Relaxed structures from a DFT study of these cases:
- TiCl4 adsorbed on bare TiN(100)
- the reaction TiCl4 → TiCl3* + Cl* on bare TiN(100)

They can include metastable forms and reference structures, such as a clean host or a free molecule. Learned potentials proposed many of the starting structures, and made any amorphous part.

A slab (Cl4N52Ti53), relaxed in r2SCAN+rVV10 with the first 52 atoms held:
109
Lattice="10.77 0 0 0 10.77 0 0 0 25" pbc="T T F"
N 0 0 6
Ti 2.071 0.414 6
N 4.142 0.828 6
Ti 6.214 1.243 6
N 8.285 1.657 6
Ti 10.356 2.071 6
N 1.657 2.485 6
Ti 3.728 2.9 6
N 5.799 3.314 6
Ti 7.87 3.728 6
N 9.942 4.142 6
Ti 1.243 4.557 6
N 3.314 4.971 6
Ti 5.385 5.385 6
N 7.456 5.799 6
Ti 9.527 6.214 6
N 0.828 6.628 6
Ti 2.9 7.042 6
N 4.971 7.456 6
Ti 7.042 7.87 6
N 9.113 8.285 6
Ti 0.414 8.699 6
N 2.485 9.113 6
Ti 4.557 9.527 6
N 6.628 9.942 6
Ti 8.699 10.356 6
Ti 0 0 8.112
N 2.071 0.414 8.112
Ti 4.142 0.828 8.112
N 6.214 1.243 8.112
Ti 8.285 1.657 8.112
N 10.356 2.071 8.112
Ti 1.657 2.485 8.112
N 3.728 2.9 8.112
Ti 5.799 3.314 8.112
N 7.87 3.728 8.112
Ti 9.942 4.142 8.112
N 1.243 4.557 8.112
Ti 3.314 4.971 8.112
N 5.385 5.385 8.112
Ti 7.456 5.799 8.112
N 9.527 6.214 8.112
Ti 0.828 6.628 8.112
N 2.9 7.042 8.112
Ti 4.971 7.456 8.112
N 7.042 7.87 8.112
Ti 9.113 8.285 8.112
N 0.414 8.699 8.112
Ti 2.485 9.113 8.112
N 4.557 9.527 8.112
Ti 6.628 9.942 8.112
N 8.699 10.356 8.112
Ti 2.053 0.383 10.224
N 4.139 0.825 10.238
Ti 6.22 1.244 10.22
N 8.287 1.654 10.238
Ti 10.36 2.048 10.224
N 1.657 2.484 10.24
Ti 3.729 2.892 10.219
N 5.799 3.314 10.233
Ti 7.868 3.736 10.22
N 9.941 4.144 10.24
Ti 1.241 4.579 10.223
N 3.312 4.974 10.238
Ti 5.379 5.383 10.22
N 7.459 5.802 10.238
Ti 9.544 6.246 10.224
Ti 2.866 7.06 10.225
N 4.968 7.455 10.24
Ti 7.064 7.874 10.223
Ti 4.536 9.523 10.223
N 6.631 9.942 10.24
Ti 8.733 10.338 10.225
N 0.824 6.636 10.267
N 9.121 8.288 10.267
N 2.477 9.11 10.267
N 0.004 10.761 10.267
Ti 0.414 8.699 10.442
Ti 4.151 0.845 12.23
Ti 8.267 1.666 12.23
Ti 1.669 2.497 12.227
Ti 5.798 3.313 12.232
Ti 9.93 4.13 12.227
Ti 3.331 4.963 12.23
Ti 7.448 5.782 12.23
Ti 4.983 7.445 12.227
Ti 6.616 9.953 12.227
N 2.089 0.439 12.33
N 10.348 2.104 12.337
N 1.251 4.524 12.337
N 9.509 6.188 12.33
N 2.925 7.023 12.33
N 7.009 7.862 12.338
N 4.589 9.535 12.337
N 8.674 10.374 12.33
Ti 10.758 0.069 12.383
N 6.213 1.246 12.383
N 3.732 2.901 12.382
N 7.866 3.727 12.382
N 5.386 5.381 12.383
Ti 0.84 6.558 12.384
Ti 9.044 8.272 12.383
Ti 2.554 9.125 12.382
N 0.414 8.699 12.488
Ti 0.415 8.698 14.439
Cl 10.726 0.226 14.875
Cl 0.873 6.401 14.876
Cl 8.887 8.24 14.875
Cl 2.712 9.158 14.876

A slab (Cl4N52Ti53), relaxed in r2SCAN+rVV10 with the first 52 atoms held:
109
Lattice="10.77 0 0 0 10.77 0 0 0 25" pbc="T T F"
N 0 0 6
Ti 2.071 0.414 6
N 4.142 0.828 6
Ti 6.214 1.243 6
N 8.285 1.657 6
Ti 10.356 2.071 6
N 1.657 2.485 6
Ti 3.728 2.9 6
N 5.799 3.314 6
Ti 7.87 3.728 6
N 9.942 4.142 6
Ti 1.243 4.557 6
N 3.314 4.971 6
Ti 5.385 5.385 6
N 7.456 5.799 6
Ti 9.527 6.214 6
N 0.828 6.628 6
Ti 2.9 7.042 6
N 4.971 7.456 6
Ti 7.042 7.87 6
N 9.113 8.285 6
Ti 0.414 8.699 6
N 2.485 9.113 6
Ti 4.557 9.527 6
N 6.628 9.942 6
Ti 8.699 10.356 6
Ti 0 0 8.112
N 2.071 0.414 8.112
Ti 4.142 0.828 8.112
N 6.214 1.243 8.112
Ti 8.285 1.657 8.112
N 10.356 2.071 8.112
Ti 1.657 2.485 8.112
N 3.728 2.9 8.112
Ti 5.799 3.314 8.112
N 7.87 3.728 8.112
Ti 9.942 4.142 8.112
N 1.243 4.557 8.112
Ti 3.314 4.971 8.112
N 5.385 5.385 8.112
Ti 7.456 5.799 8.112
N 9.527 6.214 8.112
Ti 0.828 6.628 8.112
N 2.9 7.042 8.112
Ti 4.971 7.456 8.112
N 7.042 7.87 8.112
Ti 9.113 8.285 8.112
N 0.414 8.699 8.112
Ti 2.485 9.113 8.112
N 4.557 9.527 8.112
Ti 6.628 9.942 8.112
N 8.699 10.356 8.112
Ti 2.079 0.416 10.22
N 4.145 0.826 10.238
Ti 6.217 1.222 10.223
N 8.285 1.655 10.24
Ti 10.358 2.064 10.22
N 1.657 2.485 10.233
Ti 3.726 2.907 10.22
N 5.799 3.316 10.24
Ti 7.867 3.749 10.223
N 9.939 4.145 10.238
Ti 1.235 4.554 10.219
N 3.317 4.974 10.238
Ti 5.402 5.417 10.224
Ti 9.494 6.23 10.224
N 0.826 6.627 10.24
Ti 2.921 7.046 10.223
Ti 0.392 8.695 10.223
N 2.487 9.113 10.24
Ti 4.589 9.51 10.224
Ti 8.681 10.323 10.224
N 10.767 10.767 10.238
N 7.453 5.807 10.267
N 4.979 7.46 10.267
N 9.105 8.281 10.267
N 6.631 9.933 10.267
Ti 7.042 7.87 10.442
Ti 0.007 0.016 12.23
Ti 4.126 0.836 12.229
Ti 8.296 1.67 12.227
Ti 1.657 2.485 12.232
Ti 5.787 3.301 12.227
Ti 9.958 4.135 12.23
Ti 3.306 4.953 12.23
Ti 0.841 6.616 12.227
Ti 2.472 9.125 12.227
N 6.205 1.275 12.338
N 7.879 3.696 12.337
N 5.367 5.36 12.33
N 9.552 6.195 12.33
N 2.867 7.033 12.338
N 0.447 8.707 12.338
N 4.531 9.545 12.33
N 8.717 10.381 12.33
N 2.07 0.418 12.382
N 10.36 2.072 12.382
N 3.724 2.898 12.382
N 1.244 4.552 12.382
Ti 7.467 5.729 12.383
Ti 4.9 7.445 12.382
Ti 9.183 8.294 12.383
Ti 6.618 10.012 12.383
N 7.042 7.87 12.489
Ti 7.043 7.87 14.438
Cl 7.501 5.573 14.876
Cl 4.746 7.41 14.875
Cl 9.34 8.329 14.876
Cl 6.587 10.168 14.876

A slab (Cl4N52Ti53, net moment 1.1 μB), relaxed in r2SCAN+rVV10 with the first 52 atoms held:
109
Lattice="10.77 0 0 0 10.77 0 0 0 25" pbc="T T F"
N 0 0 6
Ti 2.071 0.414 6
N 4.142 0.828 6
Ti 6.214 1.243 6
N 8.285 1.657 6
Ti 10.356 2.071 6
N 1.657 2.485 6
Ti 3.728 2.9 6
N 5.799 3.314 6
Ti 7.87 3.728 6
N 9.942 4.142 6
Ti 1.243 4.557 6
N 3.314 4.971 6
Ti 5.385 5.385 6
N 7.456 5.799 6
Ti 9.527 6.214 6
N 0.828 6.628 6
Ti 2.9 7.042 6
N 4.971 7.456 6
Ti 7.042 7.87 6
N 9.113 8.285 6
Ti 0.414 8.699 6
N 2.485 9.113 6
Ti 4.557 9.527 6
N 6.628 9.942 6
Ti 8.699 10.356 6
Ti 0 0 8.112
N 2.071 0.414 8.112
Ti 4.142 0.828 8.112
N 6.214 1.243 8.112
Ti 8.285 1.657 8.112
N 10.356 2.071 8.112
Ti 1.657 2.485 8.112
N 3.728 2.9 8.112
Ti 5.799 3.314 8.112
N 7.87 3.728 8.112
Ti 9.942 4.142 8.112
N 1.243 4.557 8.112
Ti 3.314 4.971 8.112
N 5.385 5.385 8.112
Ti 7.456 5.799 8.112
N 9.527 6.214 8.112
Ti 0.828 6.628 8.112
N 2.9 7.042 8.112
Ti 4.971 7.456 8.112
N 7.042 7.87 8.112
Ti 9.113 8.285 8.112
N 0.414 8.699 8.112
Ti 2.485 9.113 8.112
N 4.557 9.527 8.112
Ti 6.628 9.942 8.112
N 8.699 10.356 8.112
Ti 2.057 0.395 10.233
N 4.139 0.83 10.242
Ti 6.218 1.243 10.221
N 8.285 1.653 10.239
Ti 10.359 2.049 10.227
N 1.658 2.482 10.243
Ti 3.726 2.917 10.217
N 5.798 3.313 10.235
Ti 7.863 3.733 10.216
N 9.945 4.142 10.239
Ti 1.27 4.564 10.215
Ti 5.354 5.377 10.215
N 7.453 5.8 10.238
Ti 9.54 6.24 10.216
Ti 2.884 7.032 10.222
N 4.971 7.454 10.242
Ti 7.064 7.873 10.229
Ti 4.53 9.518 10.227
N 6.628 9.94 10.242
Ti 8.728 10.339 10.232
N 3.314 4.971 10.265
N 0.826 6.636 10.262
N 9.121 8.287 10.258
N 2.481 9.107 10.26
N 0.004 10.769 10.263
Ti 0.415 8.717 10.402
Ti 4.151 0.835 12.23
Ti 8.264 1.664 12.233
Ti 1.674 2.509 12.238
Ti 5.795 3.315 12.236
Ti 9.921 4.128 12.222
Ti 7.457 5.782 12.226
Ti 4.984 7.439 12.234
Ti 6.612 9.949 12.232
N 2.092 0.437 12.347
N 10.344 2.116 12.332
N 3.737 2.887 12.332
N 1.233 4.543 12.347
N 5.401 5.382 12.335
N 9.523 6.185 12.336
Ti 0.849 6.537 12.289
N 2.913 7.027 12.305
N 8.674 10.37 12.344
Ti 10.76 0.088 12.381
N 6.211 1.245 12.38
N 7.866 3.727 12.38
N 7.016 7.86 12.353
Ti 9.039 8.261 12.356
Ti 2.562 9.118 12.359
N 4.586 9.533 12.352
Ti 3.341 4.966 12.48
N 0.415 8.699 12.462
Ti 0.391 8.874 14.385
Cl 3.337 4.966 14.8
Cl 10.687 0.358 14.912
Cl 9.033 8.052 14.905
Cl 2.66 8.931 14.898
